Relaxed structures from a DFT study of Re on Mo's site in free-standing monolayer MoS2 (2H) under 2% biaxial compression

They can include metastable forms and reference structures, such as a clean host or a free molecule. Learned potentials proposed many of the starting structures, and made any amorphous part.

A slab (Mo35ReS72, charge -1), relaxed in rev-vdW-DF2:
108
Lattice="18.6397 0 0 -9.3199 16.1425 0 0 0 19" pbc="T T F"
S -7.715 15.216 7.814
S -0.031 1.732 7.946
S 3.095 1.783 7.905
S 6.21 1.787 7.907
S 9.314 1.792 7.911
S 12.414 1.802 7.905
S 15.502 1.812 7.91
S -1.553 4.485 7.892
S 1.543 4.457 7.91
S 4.651 4.471 7.914
S 7.762 4.483 7.911
S 10.871 4.485 7.91
S 13.966 4.491 7.905
S -3.105 7.168 7.913
S 0.001 7.165 7.914
S 3.106 7.169 7.91
S 6.212 7.176 7.912
S 9.318 7.179 7.912
S 12.424 7.18 7.912
S -4.656 9.863 7.91
S -1.548 9.86 7.912
S 1.56 9.861 7.909
S 4.664 9.868 7.91
S 7.774 9.879 7.915
S 10.878 9.871 7.908
S -6.211 12.561 7.912
S -3.1 12.552 7.91
S 0.006 12.553 7.912
S 3.115 12.559 7.914
S 6.231 12.577 7.911
S 9.323 12.571 7.906
S -4.663 15.24 7.912
S -1.549 15.243 7.91
S 1.56 15.248 7.913
S 4.66 15.245 7.892
S 7.805 15.303 7.946
Mo 12.438 0.001 9.501
Mo 15.48 0.036 9.501
Mo 1.54 2.667 9.5
Mo 4.657 2.669 9.499
Mo 7.76 2.688 9.5
Mo 10.863 2.693 9.501
Mo 13.957 2.704 9.501
Mo 17.029 2.719 9.501
Mo -3.102 5.371 9.501
Mo -0.003 5.366 9.501
Mo 3.097 5.37 9.5
Mo 6.207 5.379 9.5
Mo 9.319 5.381 9.5
Mo 12.419 5.388 9.501
Mo -4.658 8.071 9.501
Mo -1.551 8.066 9.501
Mo 1.555 8.067 9.5
Mo 4.661 8.071 9.5
Mo 7.765 8.077 9.5
Mo 10.872 8.078 9.5
Mo -6.209 10.76 9.5
Mo -3.103 10.76 9.5
Mo 0.009 10.756 9.501
Mo 3.111 10.762 9.501
Mo 6.218 10.776 9.501
Mo 9.337 10.775 9.5
Mo -4.651 13.447 9.5
Mo -1.55 13.45 9.5
Mo -7.755 13.499 9.5
Mo 1.559 13.453 9.501
Mo 4.672 13.462 9.501
Mo 7.781 13.475 9.501
Re -9.144 16.041 9.5
Mo -6.247 16.109 9.5
Mo -3.103 16.14 9.5
Mo 0.002 16.141 9.501
S -0.03 1.732 11.055
S 3.095 1.783 11.094
S 6.21 1.787 11.092
S 9.313 1.793 11.089
S 12.413 1.802 11.097
S 15.502 1.811 11.093
S -1.552 4.485 11.11
S 1.544 4.457 11.09
S 4.651 4.47 11.085
S 7.761 4.483 11.088
S 10.87 4.486 11.092
S 13.966 4.491 11.097
S -3.105 7.168 11.089
S 0.002 7.165 11.087
S 3.106 7.169 11.09
S 6.212 7.175 11.088
S 9.318 7.179 11.089
S 12.424 7.181 11.09
S -4.656 9.863 11.091
S -1.548 9.861 11.089
S 1.56 9.861 11.092
S 4.664 9.868 11.091
S 7.774 9.879 11.086
S 10.878 9.871 11.093
S -6.211 12.561 11.088
S -3.101 12.552 11.091
S 0.006 12.553 11.089
S 3.115 12.559 11.088
S 6.232 12.577 11.091
S 9.323 12.571 11.095
S -4.663 15.241 11.088
S -1.55 15.243 11.091
S 1.56 15.248 11.089
S 4.66 15.245 11.111
S 7.806 15.303 11.055
S -7.714 15.216 11.186
